Relaxed point defects in Ag2HgSnTe3S (Cm)

Each is one defect in a periodic cell, named by the atoms that it adds and removes. Nearby atoms may have rearranged, and its site needn't be the most stable one. Unless it was free, the lattice is the bulk crystal's, which may come from another functional.

Te in place of one Ag atom (Ag11Hg6S6Sn6Te19, charge +1), loosely relaxed in r2SCAN+rVV10:
48
Lattice="4.3189 8.9399 -6.287 4.4197 8.9399 6.2566 8.7385 -8.9399 -0.0304" pbc="T T T"
S 8.751 4.486 -4.742
S 4.378 8.787 -4.494
Hg 6.693 0.067 -3.253
Sn 6.745 4.519 -3.327
Hg 11.094 4.502 -3.35
Sn 11.07 0.022 -3.234
Hg 6.688 9.082 -3.166
Te 2.157 2.264 -1.872
Te 6.471 6.702 -1.657
Te 10.916 6.76 -1.677
Te 10.988 11.137 -1.685
Te 6.544 -2.232 -1.617
Te 6.358 2.349 -1.629
Te 10.793 2.25 -1.629
Te 15.378 6.816 -1.639
Te 10.788 -2.168 -1.545
Te 6.634 11.337 -1.519
Ag 13.024 2.581 -0.131
Ag 13.127 6.534 -0.065
Ag 8.671 6.938 -0.075
Ag 8.546 1.94 -0.023
Ag 4.284 6.446 0.04
Ag 8.842 10.806 0.032
Ag 13.175 11.447 0.014
Ag 4.342 -2.49 0.052
Ag 4.135 2.525 0.09
Ag 8.796 15.864 0.093
Ag 8.596 -2.306 0.213
Te 4.582 9.014 1.112
Te 4.468 0.023 1.25
Te 8.868 4.461 1.151
Te 8.951 13.331 1.207
Te 9.028 -4.757 1.316
Te 13.313 8.981 1.259
S 8.63 -0.102 1.373
S 13.149 4.536 1.418
S 8.846 8.847 1.517
S 4.379 4.51 1.571
Hg 10.975 -0.263 2.568
Sn 11.121 4.688 2.773
Hg 15.435 4.83 2.75
Sn 6.786 8.827 2.82
Sn 6.714 -0.008 2.909
Hg 6.662 4.477 2.931
Sn 2.416 4.58 3.056
Te 10.653 2.272 4.117
Te 6.613 6.742 4.62
Te 12.92 1.405 5.485

Te in place of one Ag atom (Ag11Hg6S6Sn6Te19, charge +2, atomic moments summing to 0.7 μB), relaxed in r2SCAN+rVV10:
48
Lattice="4.3189 8.9399 -6.287 4.4197 8.9399 6.2566 8.7385 -8.9399 -0.0304" pbc="T T T"
S 8.73 4.499 -4.75
S 4.342 8.687 -4.422
Sn 6.714 4.487 -3.357
Hg 11.045 4.456 -3.361
Sn 10.999 0.012 -3.213
Hg 6.765 8.922 -3.146
Te 2.286 2.308 -1.9
Te 6.395 2.296 -1.686
Te 10.906 6.739 -1.704
Te 15.231 6.665 -1.706
Te 10.996 11.146 -1.666
Te 6.475 -2.287 -1.644
Te 10.774 -2.195 -1.553
Te 10.79 2.254 -1.618
Te 6.484 6.611 -1.603
Te 6.593 11.246 -1.592
Te 8.758 -7.545 -0.524
Ag 13.038 2.567 -0.136
Ag 8.701 6.958 -0.062
Ag 8.703 16.06 -0.122
Ag 8.541 1.999 0
Ag 4.256 6.48 0.044
Ag 13.045 6.495 -0.011
Ag 8.803 10.925 0.019
Ag 4.309 -2.47 0.072
Ag 8.553 -2.076 0.116
Ag 4.239 2.515 0.078
Ag 13.125 11.438 0.066
Te 4.561 9.021 1.135
Te 8.956 13.486 1.112
Te 8.936 -4.584 1.202
Te 4.51 0.028 1.25
Te 8.889 4.485 1.204
Te 13.288 8.948 1.244
S 8.698 0 1.443
S 13.146 4.49 1.439
S 4.39 4.513 1.53
S 8.823 8.919 1.462
Hg 11.02 -0.238 2.679
Hg 15.457 4.853 2.694
Sn 11.145 4.569 2.832
Sn 6.794 8.86 2.801
Sn 6.744 0.003 2.93
Hg 6.652 4.459 2.939
Sn 2.405 4.449 2.958
Hg 11.065 8.933 2.961
Te 10.804 2.207 4.377
Te 6.616 6.768 4.597

Te in place of one Hg atom (Ag12Hg5S6Sn6Te19, charge +2), relaxed in r2SCAN+rVV10:
48
Lattice="4.3189 8.9399 -6.287 4.4197 8.9399 6.2566 8.7385 -8.9399 -0.0304" pbc="T T T"
S 12.784 -0.024 -4.913
S 8.735 4.499 -4.801
Sn 6.696 4.425 -3.48
Te 6.556 8.982 -3.486
Sn 10.882 -0.035 -3.378
Hg 11.031 4.43 -3.372
Hg 6.647 0.014 -3.222
Te 10.892 -2.243 -1.715
Te 10.882 2.18 -1.709
Te 15.13 6.61 -1.731
Te 10.89 6.722 -1.735
Te 6.611 6.764 -1.716
Te 10.862 11.131 -1.73
Te 6.563 -2.284 -1.616
Te 2.155 2.162 -1.625
Te 6.549 2.38 -1.614
Te 6.626 11.2 -1.616
Ag 8.63 -6.997 -0.102
Ag 4.284 -2.518 -0.061
Ag 13.036 2.448 -0.051
Ag 13.005 11.496 -0.064
Ag 8.545 15.897 -0.091
Ag 8.752 -2.021 0.035
Ag 8.739 2.026 0.046
Ag 4.316 2.465 0.032
Ag 4.329 6.49 -0.036
Ag 8.775 7.04 0.01
Ag 12.969 6.473 0.057
Ag 8.78 10.884 0.094
Te 13.133 8.995 1.149
Te 8.91 -4.542 1.161
Te 4.768 -0.03 1.161
Te 8.881 4.538 1.195
Te 4.579 8.938 1.223
Te 8.842 13.433 1.171
S 13.12 4.441 1.442
S 8.861 0.007 1.452
S 4.43 4.499 1.452
S 8.795 8.936 1.581
Sn 2.411 4.501 2.831
Sn 6.928 -0.013 2.937
Hg 11.108 -0.015 2.928
Hg 6.688 4.488 2.944
Sn 11.125 4.49 2.88
Sn 6.768 8.914 2.948
Hg 6.621 13.332 2.938
Te 10.876 2.288 4.543
Te 6.5 6.739 4.631

Ag in place of one S atom (Ag13Hg6S5Sn6Te18, charge +1), loosely relaxed in r2SCAN+rVV10:
48
Lattice="4.3189 8.9399 -6.287 4.4197 8.9399 6.2566 8.7385 -8.9399 -0.0304" pbc="T T T"
S 8.762 4.485 -4.759
Ag 4.75 7.219 -3.855
Sn 11.349 -0.073 -3.631
Sn 6.782 4.369 -3.36
Hg 10.998 4.31 -3.201
Hg 7.145 9.004 -3.004
Te 10.794 1.982 -1.751
Te 6.478 -2.304 -1.684
Te 10.676 -2.097 -1.698
Te 6.534 2.219 -1.656
Te 6.434 6.588 -1.658
Te 10.842 6.719 -1.699
Te 15.076 6.657 -1.746
Te 10.859 11.17 -1.681
Te 2.346 2.131 -1.64
Te 6.419 11.274 -1.63
Ag 8.694 -6.306 -0.622
Ag 8.659 15.576 -0.386
Ag 12.85 2.514 -0.077
Ag 8.678 1.988 0.045
Ag 4.096 6.497 -0.038
Ag 8.67 7.11 -0.043
Ag 8.638 10.94 -0.049
Ag 12.971 11.434 0.049
Ag 4.325 -2.494 0.06
Ag 8.546 -1.912 0.087
Ag 4.433 2.529 0.14
Ag 12.936 6.478 0.075
Te 8.874 4.552 1.092
Te 4.552 8.973 1.139
Te 4.658 0.004 1.238
Te 13.318 8.955 1.189
Te 8.839 -4.412 1.282
Te 8.849 13.454 1.328
S 8.81 0.05 1.549
S 13.094 4.443 1.46
S 4.408 4.563 1.506
S 8.795 9.027 1.51
Sn 11.061 4.481 2.831
Sn 6.755 8.934 2.844
Hg 11.176 -0.037 2.913
Hg 6.725 4.446 2.896
Sn 2.402 4.472 2.893
Hg 11.147 8.884 2.924
Sn 6.855 -0.002 2.979
Hg 15.23 4.494 3.07
Te 10.747 2.266 4.482
Te 6.66 6.76 4.56

Ag in place of one S atom (Ag13Hg6S5Sn6Te18, charge -1), loosely relaxed in r2SCAN+rVV10:
48
Lattice="4.3189 8.9399 -6.287 4.4197 8.9399 6.2566 8.7385 -8.9399 -0.0304" pbc="T T T"
Hg 5.74 9.783 -4.822
S 8.726 4.447 -4.686
Ag 4.88 7.274 -4.029
Sn 11.317 -0.209 -3.474
Sn 6.761 4.435 -3.216
Hg 10.95 4.266 -3.134
Te 6.505 6.78 -1.795
Te 6.526 11.056 -1.819
Te 2.412 2.178 -1.726
Te 15.144 6.677 -1.711
Te 6.461 -2.295 -1.624
Te 10.871 1.94 -1.641
Te 6.523 2.228 -1.569
Te 10.912 6.691 -1.649
Te 10.96 11.133 -1.601
Te 10.736 -2.203 -1.511
Ag 8.795 15.49 -0.501
Ag 8.806 -6.456 -0.44
Ag 13.119 2.576 -0.192
Ag 4.35 6.425 -0.065
Ag 8.669 7.091 -0.074
Ag 8.639 10.988 -0.093
Ag 8.537 -1.927 0.123
Ag 8.71 1.994 0.089
Ag 13.004 6.46 0.111
Ag 13.086 11.38 0.117
Ag 4.406 -2.39 0.29
Ag 4.417 2.387 0.256
Te 4.551 8.973 1.13
Te 8.873 4.55 1.155
Te 13.282 8.908 1.316
Te 8.824 -4.422 1.359
Te 8.885 13.467 1.358
S 13.099 4.415 1.498
S 8.779 9.047 1.477
Te 4.44 0 1.589
S 8.806 0.033 1.575
S 4.375 4.515 1.554
Sn 6.749 8.925 2.831
Hg 11.156 -0.024 2.888
Hg 6.662 4.381 2.939
Sn 11.075 4.488 2.888
Sn 6.792 -0.025 2.98
Sn 2.387 4.409 3.01
Hg 15.255 4.551 3.039
Hg 11.043 8.914 2.97
Te 10.869 2.264 4.552
Te 6.832 6.748 4.554

Ag in place of one S atom (Ag13Hg6S5Sn6Te18, charge -3), relaxed in r2SCAN+rVV10:
48
Lattice="4.3189 8.9399 -6.287 4.4197 8.9399 6.2566 8.7385 -8.9399 -0.0304" pbc="T T T"
S 8.705 4.464 -4.66
Hg 5.711 8.945 -4.704
Sn 11.188 -0.084 -3.437
Hg 10.944 4.351 -3.175
Sn 6.73 4.51 -3.181
Te 6.479 6.963 -1.983
Te 6.591 10.904 -2.009
Te 2.434 2.253 -1.733
Te 6.511 -2.393 -1.574
Te 10.962 2.059 -1.577
Te 10.931 6.747 -1.615
Te 10.995 11.162 -1.633
Te 10.917 -2.173 -1.549
Te 6.543 2.31 -1.5
Te 15.322 6.821 -1.515
Ag 13.368 2.641 -0.256
Ag 9.052 15.409 -0.281
Ag 9.021 -6.566 -0.156
Ag 8.54 7.061 -0.173
Ag 8.601 10.898 -0.162
Ag 4.545 6.457 -0.067
Ag 8.672 -1.927 0.005
Ag 8.784 2.075 0.105
Ag 13.041 6.568 0.121
Ag 16.438 8.86 0.19
Ag 13.024 11.346 0.215
Ag 4.464 -2.386 0.283
Ag 4.414 2.41 0.271
Te 8.864 4.627 1.145
Te 4.561 9.019 1.154
Te 8.948 13.261 1.342
Te 8.867 -4.358 1.394
S 13.242 4.477 1.419
S 8.86 0.038 1.515
S 4.355 4.552 1.548
Te 13.022 8.94 1.538
S 8.688 8.975 1.467
Te 4.489 0.019 1.573
Hg 11.12 0.015 2.846
Hg 6.651 4.334 2.8
Sn 11.165 4.247 2.941
Hg 15.33 4.639 2.902
Sn 6.715 8.947 2.901
Sn 6.852 -0.01 2.966
Sn 2.415 4.467 3.134
Hg 10.77 8.892 3.155
Te 6.918 6.699 4.487
Te 10.987 1.924 4.943

Ag in place of one Te atom (Ag13Hg6S6Sn6Te17, charge +1), loosely relaxed in r2SCAN+rVV10:
48
Lattice="4.3189 8.9399 -6.287 4.4197 8.9399 6.2566 8.7385 -8.9399 -0.0304" pbc="T T T"
S 12.982 0.014 -4.806
S 8.692 4.338 -4.748
Hg 11.13 4.747 -3.62
Sn 6.615 4.483 -3.394
Hg 6.499 8.879 -3.432
Sn 11.051 0.438 -3.267
Hg 2.337 4.685 -3.203
Ag 9.396 2.503 -2.642
Te 6.673 2.156 -1.828
Te 15.282 6.582 -1.759
Te 6.296 11.173 -1.758
Te 6.472 -2.299 -1.662
Te 10.932 -1.928 -1.698
Te 2.269 2.265 -1.688
Te 6.504 6.644 -1.687
Te 10.799 6.708 -1.705
Te 10.836 11.132 -1.669
Ag 13.029 6.287 -0.211
Ag 8.771 -7.017 -0.09
Ag 8.688 -1.922 -0.114
Ag 8.513 10.935 -0.134
Ag 4.449 2.408 -0.016
Ag 4.296 6.355 -0.04
Ag 8.621 6.992 0.012
Ag 13.027 11.27 0.004
Ag 8.65 15.931 -0.019
Ag 4.314 -2.572 0.074
Ag 8.531 2.038 0.189
Ag 13.464 2.467 0.459
Te 8.996 -4.47 1.039
Te 13.367 8.753 1.092
Te 4.513 -0.051 1.243
Te 8.964 4.504 1.2
Te 8.848 13.41 1.153
Te 4.542 8.837 1.251
S 8.743 9 1.445
S 8.749 -0.022 1.503
S 4.446 4.418 1.477
S 13.177 4.577 1.578
Hg 11.095 8.694 2.682
Sn 6.74 0.007 2.92
Hg 11.04 -0.029 2.947
Sn 2.423 4.411 2.869
Sn 11.158 4.425 2.95
Sn 6.796 8.952 2.943
Hg 6.706 4.462 2.951
Te 10.94 2.238 4.617
Te 6.582 6.755 4.632

Ag in place of one Te atom (Ag13Hg6S6Sn6Te17, charge -1), relaxed in r2SCAN+rVV10:
48
Lattice="4.3189 8.9399 -6.287 4.4197 8.9399 6.2566 8.7385 -8.9399 -0.0304" pbc="T T T"
S 13.017 -0.012 -4.731
S 8.61 4.496 -4.635
Hg 7.179 8.397 -4.327
Sn 11.026 -0.009 -3.366
Sn 6.607 4.399 -3.192
Hg 10.986 4.534 -3.239
Te 6.524 10.905 -1.932
Te 6.424 6.754 -1.791
Te 10.88 6.928 -1.825
Te 10.878 -2.211 -1.68
Te 10.944 2.197 -1.667
Te 10.966 10.981 -1.735
Te 2.022 2.138 -1.64
Te 15.233 6.555 -1.593
Te 6.4 -2.292 -1.472
Te 6.545 2.144 -1.418
Ag 4.165 2.953 -0.226
Ag 8.622 7.04 -0.185
Ag 8.639 10.895 -0.186
Ag 13.243 2.586 -0.116
Ag 8.694 -1.922 0.006
Ag 12.929 6.502 0
Ag 8.57 -6.945 0.135
Ag 4.349 6.479 0.05
Ag 13.017 11.491 0.073
Ag 8.649 15.86 0.119
Ag 4.094 -2.437 0.169
Ag 8.854 2.08 0.151
Ag 4.987 0.289 0.386
Te 8.891 -4.426 1.249
Te 8.892 4.621 1.243
Te 4.568 9.009 1.232
Te 8.891 13.302 1.24
Te 13.149 8.979 1.267
S 9.041 0.022 1.512
S 13.054 4.509 1.515
S 8.778 8.968 1.464
S 4.358 4.53 1.611
Sn 6.747 0.058 2.489
Sn 6.795 8.9 2.895
Hg 6.639 13.38 2.932
Hg 11.163 -0.139 3.025
Sn 2.335 4.348 3.022
Hg 6.698 4.333 3.028
Sn 11.07 4.453 2.982
Hg 10.949 8.847 3.002
Te 10.883 2.241 4.624
Te 6.471 6.718 4.571

Ag in place of one Te atom (Ag13Hg6S6Sn6Te17, charge -3), loosely relaxed in r2SCAN+rVV10:
48
Lattice="4.3189 8.9399 -6.287 4.4197 8.9399 6.2566 8.7385 -8.9399 -0.0304" pbc="T T T"
S 4.338 8.913 -4.867
S 8.838 4.459 -4.62
Sn 6.766 4.497 -3.378
Hg 6.464 8.862 -3.409
Sn 11.106 0.11 -3.298
Hg 10.963 3.72 -2.409
Te 10.885 6.654 -1.998
Te 10.799 -2.385 -1.927
Te 2.155 1.868 -1.779
Te 15.299 6.652 -1.754
Te 10.94 11.196 -1.755
Te 6.519 -2.224 -1.656
Te 6.654 2.247 -1.75
Te 6.502 11.225 -1.713
Te 6.548 6.672 -1.598
Ag 10.936 1.475 -0.954
Ag 4.32 2.574 -0.2
Ag 12.94 6.484 -0.224
Ag 8.899 7.205 -0.206
Ag 8.801 15.934 -0.19
Ag 4.159 6.493 -0.145
Ag 8.72 10.951 -0.061
Ag 8.77 -6.839 0.02
Ag 8.768 -2.087 -0.029
Ag 13.18 2.859 -0.027
Ag 13.035 11.514 0.035
Ag 4.399 -2.491 0.193
Ag 8.49 2.213 0.264
Te 12.569 0.217 0.761
Te 13.42 8.933 1.044
Te 4.442 0.123 1.219
Te 8.941 4.691 1.2
Te 8.961 13.459 1.186
Te 8.741 -4.464 1.43
S 8.645 0.023 1.391
S 4.412 4.534 1.411
S 13.15 4.714 1.545
S 9.023 9.023 1.472
Sn 6.682 8.729 2.439
Sn 2.385 4.472 2.811
Hg 11.24 8.856 2.756
Sn 6.679 0.04 2.869
Hg 10.895 0.037 2.939
Sn 11.143 4.525 2.914
Hg 6.649 4.574 2.951
Hg 6.806 13.107 3.02
Te 10.944 2.338 4.611
Te 6.772 6.781 4.607

Ag in place of one Te atom (Ag13Hg6S6Sn6Te17, charge -2, atomic moments summing to 0.7 μB), loosely relaxed in r2SCAN+rVV10:
48
Lattice="4.3189 8.9399 -6.287 4.4197 8.9399 6.2566 8.7385 -8.9399 -0.0304" pbc="T T T"
S 4.343 8.898 -4.835
S 8.765 4.466 -4.693
Sn 6.738 4.476 -3.357
Hg 6.492 8.837 -3.359
Sn 11.105 0.135 -3.329
Hg 2.397 4.269 -3.163
Hg 10.97 3.722 -2.943
Te 10.845 6.56 -1.91
Te 10.786 -2.282 -1.849
Te 15.306 6.677 -1.776
Te 6.466 -2.236 -1.662
Te 2.225 1.941 -1.714
Te 6.676 2.224 -1.73
Te 10.907 11.137 -1.737
Te 6.506 11.247 -1.729
Te 6.532 6.642 -1.577
Ag 11.066 1.747 -1.127
Ag 12.981 6.429 -0.238
Ag 8.805 15.933 -0.198
Ag 4.394 2.568 -0.115
Ag 4.165 6.531 -0.084
Ag 8.84 7.101 -0.113
Ag 8.782 -6.913 0.001
Ag 8.678 -2.039 -0.048
Ag 8.695 10.988 -0.023
Ag 13.012 11.46 0.031
Ag 13.344 2.897 0.103
Ag 4.342 -2.462 0.164
Ag 8.555 2.094 0.242
Te 12.51 0.307 0.68
Te 13.388 8.902 1.083
Te 4.448 0.101 1.249
Te 8.983 4.571 1.183
Te 8.93 13.484 1.216
Te 8.812 -4.464 1.306
S 4.44 4.562 1.434
S 8.618 -0.034 1.468
S 8.937 9.004 1.453
S 13.192 4.759 1.62
Sn 6.605 8.834 2.456
Sn 2.402 4.487 2.811
Hg 11.168 8.856 2.768
Sn 6.657 -0.066 2.937
Hg 10.917 0.061 2.905
Sn 11.158 4.491 2.943
Hg 6.699 4.515 2.959
Te 6.745 6.801 4.545
Te 10.946 2.305 4.642

Ag in place of one Sn atom (Ag13Hg6S6Sn5Te18, charge -3), loosely relaxed in r2SCAN+rVV10:
48
Lattice="4.3189 8.9399 -6.287 4.4197 8.9399 6.2566 8.7385 -8.9399 -0.0304" pbc="T T T"
S 4.397 8.934 -4.956
S 8.72 4.462 -4.764
Ag 11.18 -0.038 -3.489
Hg 6.415 8.901 -3.51
Sn 6.714 4.449 -3.354
Hg 10.972 4.195 -3.18
Hg 2.277 4.672 -3.137
Te 10.881 6.695 -1.758
Te 6.506 -2.261 -1.679
Te 2.136 2.2 -1.746
Te 6.5 2.247 -1.684
Te 15.233 6.624 -1.717
Te 6.514 6.67 -1.692
Te 10.859 11.137 -1.698
Te 6.499 11.173 -1.697
Te 10.907 -2.058 -1.631
Te 10.921 1.993 -1.62
Ag 8.705 7.009 -0.068
Ag 8.694 15.853 -0.07
Ag 8.722 -6.901 -0.024
Ag 4.323 -2.491 0.035
Ag 8.704 -1.974 -0.026
Ag 8.705 2.013 -0.037
Ag 4.266 2.469 -0.036
Ag 13.02 2.595 -0.039
Ag 4.293 6.444 0.005
Ag 12.995 6.516 0.002
Ag 8.648 10.933 0.003
Ag 13.024 11.418 -0.029
Te 8.905 4.515 1.19
Te 4.553 8.977 1.2
Te 13.344 8.969 1.156
Te 8.886 13.406 1.249
Te 8.838 -4.444 1.262
Te 4.548 0.013 1.254
S 8.754 0.029 1.486
S 4.381 4.45 1.494
S 13.17 4.529 1.512
S 8.773 8.947 1.497
Hg 11.187 8.914 2.794
Sn 6.771 -0.019 2.927
Hg 11.055 -0.028 2.91
Sn 2.365 4.424 2.908
Hg 6.67 4.431 2.891
Sn 11.146 4.485 2.883
Sn 6.765 8.909 2.898
Te 10.932 2.29 4.573
Te 6.594 6.708 4.575

Ag in place of one Sn atom (Ag13Hg6S6Sn5Te18, charge -2, atomic moments summing to 0.7 μB), loosely relaxed in r2SCAN+rVV10:
48
Lattice="4.3189 8.9399 -6.287 4.4197 8.9399 6.2566 8.7385 -8.9399 -0.0304" pbc="T T T"
S 4.404 8.958 -4.929
S 8.724 4.446 -4.757
Ag 11.19 -0.032 -3.473
Hg 6.431 8.909 -3.472
Sn 6.711 4.446 -3.357
Hg 11.015 4.21 -3.203
Hg 2.293 4.667 -3.164
Te 6.495 -2.267 -1.683
Te 2.171 2.214 -1.728
Te 6.519 2.239 -1.691
Te 15.251 6.621 -1.716
Te 6.496 6.662 -1.69
Te 10.873 6.68 -1.746
Te 10.849 11.112 -1.698
Te 6.487 11.187 -1.692
Te 10.853 -2.039 -1.633
Te 10.892 1.986 -1.616
Ag 8.718 -6.928 -0.068
Ag 8.686 7.014 -0.073
Ag 8.716 15.906 -0.086
Ag 4.325 -2.507 0.049
Ag 8.673 -1.992 0.002
Ag 8.694 2.009 0.006
Ag 4.303 2.467 -0.019
Ag 12.993 2.599 -0.035
Ag 4.252 6.455 -0.001
Ag 13.008 6.512 -0.015
Ag 8.64 10.951 0.019
Ag 13.011 11.413 -0.028
Te 8.86 -4.476 1.236
Te 4.526 0.002 1.247
Te 8.915 4.517 1.182
Te 4.552 8.984 1.193
Te 13.356 8.955 1.161
Te 8.891 13.444 1.228
S 8.737 0.014 1.503
S 4.389 4.464 1.481
S 13.169 4.536 1.507
S 8.784 8.951 1.486
Hg 11.203 8.9 2.805
Sn 6.743 -0.04 2.92
Hg 11.06 -0.033 2.912
Sn 2.38 4.426 2.904
Hg 6.68 4.42 2.906
Sn 11.149 4.478 2.885
Sn 6.775 8.933 2.878
Te 10.916 2.28 4.567
Te 6.612 6.733 4.56

Hg in place of one S atom (Ag12Hg7S5Sn6Te18, charge +2), relaxed in r2SCAN+rVV10:
48
Lattice="4.3189 8.9399 -6.287 4.4197 8.9399 6.2566 8.7385 -8.9399 -0.0304" pbc="T T T"
Hg 4.471 8.852 -5.09
S 8.712 4.493 -4.765
Sn 6.707 4.46 -3.373
Sn 10.918 -0.003 -3.257
Hg 10.944 4.48 -3.307
Hg 7.13 8.883 -3.062
Te 6.562 -2.338 -1.668
Te 2.372 2.14 -1.683
Te 6.541 2.28 -1.683
Te 6.364 6.63 -1.671
Te 15.076 6.645 -1.736
Te 10.909 6.773 -1.676
Te 10.855 11.144 -1.707
Te 6.471 11.196 -1.669
Te 10.739 -2.228 -1.649
Te 10.825 2.228 -1.63
Ag 8.752 15.504 -0.558
Ag 8.746 -6.632 -0.509
Ag 8.609 7.043 -0.168
Ag 12.998 2.515 -0.036
Ag 4.149 6.486 0.031
Ag 8.659 10.983 0.002
Ag 12.95 11.448 0.029
Ag 4.406 -2.476 0.076
Ag 8.636 2.036 0.081
Ag 4.442 2.568 0.112
Ag 12.981 6.506 0.139
Ag 8.594 -2.059 0.168
Te 8.955 4.564 1.115
Te 4.667 0.031 1.199
Te 4.524 8.973 1.173
Te 8.859 13.463 1.237
Te 8.871 -4.576 1.256
Te 13.189 8.997 1.251
S 8.754 8.952 1.422
S 8.831 0.021 1.477
S 13.135 4.454 1.489
S 4.411 4.55 1.543
Sn 6.756 8.921 2.822
Sn 6.872 0.003 2.923
Hg 11.135 -0.045 2.922
Sn 2.405 4.439 2.93
Hg 6.764 4.383 2.859
Sn 11.122 4.421 2.884
Hg 10.901 8.885 2.978
Hg 6.624 13.383 2.953
Te 6.782 6.722 4.5
Te 10.775 2.226 4.55

Hg in place of one S atom (Ag12Hg7S5Sn6Te18, charge +1, atomic moments summing to 0.7 μB), relaxed in r2SCAN+rVV10:
48
Lattice="4.3189 8.9399 -6.287 4.4197 8.9399 6.2566 8.7385 -8.9399 -0.0304" pbc="T T T"
Hg 4.852 8.915 -5.219
S 8.704 4.498 -4.747
Sn 11.142 -0.035 -3.438
Sn 6.694 4.464 -3.365
Hg 10.93 4.383 -3.224
Hg 7.076 8.891 -3.094
Te 6.544 -2.329 -1.666
Te 10.722 -2.17 -1.663
Te 2.367 2.165 -1.717
Te 6.532 2.278 -1.679
Te 6.362 6.635 -1.661
Te 15.061 6.646 -1.732
Te 10.884 6.742 -1.672
Te 10.857 11.139 -1.69
Te 6.473 11.199 -1.652
Te 10.782 2.11 -1.649
Ag 8.754 -6.589 -0.502
Ag 8.728 15.506 -0.535
Ag 12.948 2.525 -0.081
Ag 8.604 7.035 -0.146
Ag 4.119 6.48 0.02
Ag 8.664 10.978 0.019
Ag 4.392 -2.48 0.076
Ag 8.601 -2.039 0.147
Ag 8.626 2.014 0.096
Ag 4.423 2.565 0.105
Ag 12.958 6.496 0.146
Ag 12.949 11.442 0.058
Te 8.929 4.55 1.135
Te 4.671 0.032 1.213
Te 4.506 8.978 1.168
Te 8.828 -4.55 1.283
Te 13.205 8.982 1.257
Te 8.849 13.461 1.254
S 8.755 8.949 1.44
S 8.808 0.009 1.501
S 13.123 4.437 1.489
S 4.386 4.547 1.546
Sn 6.744 8.925 2.818
Hg 11.12 -0.029 2.931
Sn 2.375 4.438 2.929
Hg 6.736 4.388 2.879
Sn 11.108 4.432 2.879
Sn 6.854 -0.015 2.954
Hg 10.959 8.889 2.954
Hg 6.613 13.463 2.998
Te 6.759 6.732 4.504
Te 10.776 2.243 4.565

Hg in place of one Te atom (Ag12Hg7S6Sn6Te17, charge +2), relaxed in r2SCAN+rVV10:
48
Lattice="4.3189 8.9399 -6.287 4.4197 8.9399 6.2566 8.7385 -8.9399 -0.0304" pbc="T T T"
S 8.716 4.435 -4.818
S 4.33 8.865 -4.76
Hg 10.982 4.874 -3.598
Sn 11.044 0.015 -3.413
Sn 6.724 4.424 -3.36
Hg 6.643 8.829 -3.352
Te 6.512 -2.289 -1.658
Te 10.91 -2.152 -1.702
Te 6.7 2.186 -1.723
Hg 10.898 2.441 -1.693
Te 6.501 6.596 -1.661
Te 15.265 6.592 -1.712
Te 10.82 6.828 -1.656
Te 6.361 11.155 -1.737
Te 10.823 11.165 -1.674
Te 2.184 2.192 -1.639
Ag 4.444 2.48 -0.101
Ag 13.021 6.351 -0.115
Ag 8.551 10.987 -0.057
Ag 13.029 11.39 -0.051
Ag 8.729 15.916 -0.111
Ag 8.704 -7.074 -0.015
Ag 4.313 -2.478 0.025
Ag 8.72 -1.992 -0.045
Ag 4.293 6.387 0.011
Ag 8.603 7.037 0.013
Ag 8.639 2.048 0.187
Ag 13.206 2.525 0.176
Te 8.891 -4.532 1.131
Te 13.284 8.874 1.109
Te 4.529 0.018 1.207
Te 8.971 4.537 1.189
Te 4.486 8.906 1.192
Te 8.926 13.453 1.191
S 8.784 -0.028 1.493
S 4.383 4.419 1.484
S 8.755 9.025 1.466
S 13.149 4.538 1.552
Hg 11.073 8.825 2.839
Sn 6.756 0.062 2.887
Sn 2.375 4.419 2.895
Hg 6.679 4.434 2.892
Sn 6.752 8.971 2.87
Hg 11.054 -0.051 2.958
Sn 11.148 4.431 2.961
Hg 6.75 13.378 2.96
Te 6.607 6.758 4.532
Te 10.936 2.23 4.606

Hg in place of one Te atom (Ag12Hg7S6Sn6Te17, charge +1, atomic moments summing to 0.7 μB), relaxed in r2SCAN+rVV10:
48
Lattice="4.3189 8.9399 -6.287 4.4197 8.9399 6.2566 8.7385 -8.9399 -0.0304" pbc="T T T"
S 8.705 4.416 -4.827
S 4.343 8.842 -4.826
Hg 10.97 4.832 -3.585
Sn 11.1 0.156 -3.359
Sn 6.721 4.414 -3.363
Hg 6.567 8.824 -3.405
Te 6.491 -2.289 -1.663
Te 10.888 -2.12 -1.714
Te 2.187 2.199 -1.664
Te 6.699 2.178 -1.72
Te 6.503 6.596 -1.678
Te 15.268 6.578 -1.727
Te 10.854 6.818 -1.661
Te 6.356 11.139 -1.735
Te 10.824 11.156 -1.685
Hg 10.924 2.578 -1.555
Ag 8.69 -1.987 -0.053
Ag 4.438 2.47 -0.107
Ag 13.048 6.355 -0.101
Ag 8.553 10.948 -0.072
Ag 13.019 11.351 -0.051
Ag 8.73 15.855 -0.116
Ag 8.713 -7.055 -0.03
Ag 4.305 -2.482 0.041
Ag 4.275 6.377 -0.032
Ag 8.62 7.047 -0.028
Ag 8.625 2.07 0.21
Ag 13.204 2.511 0.211
Te 8.894 -4.526 1.141
Te 13.315 8.863 1.122
Te 4.524 0.015 1.217
Te 8.956 4.564 1.213
Te 4.485 8.885 1.187
Te 8.927 13.405 1.194
S 8.775 -0.027 1.491
S 4.383 4.42 1.472
S 8.756 9.005 1.472
S 13.165 4.539 1.566
Hg 11.1 8.823 2.814
Sn 6.754 0.048 2.892
Sn 2.381 4.4 2.894
Hg 6.661 4.433 2.892
Sn 6.751 8.966 2.873
Hg 11.046 -0.054 2.956
Sn 11.15 4.436 2.952
Hg 6.766 13.446 2.992
Te 6.612 6.749 4.529
Te 10.933 2.232 4.603
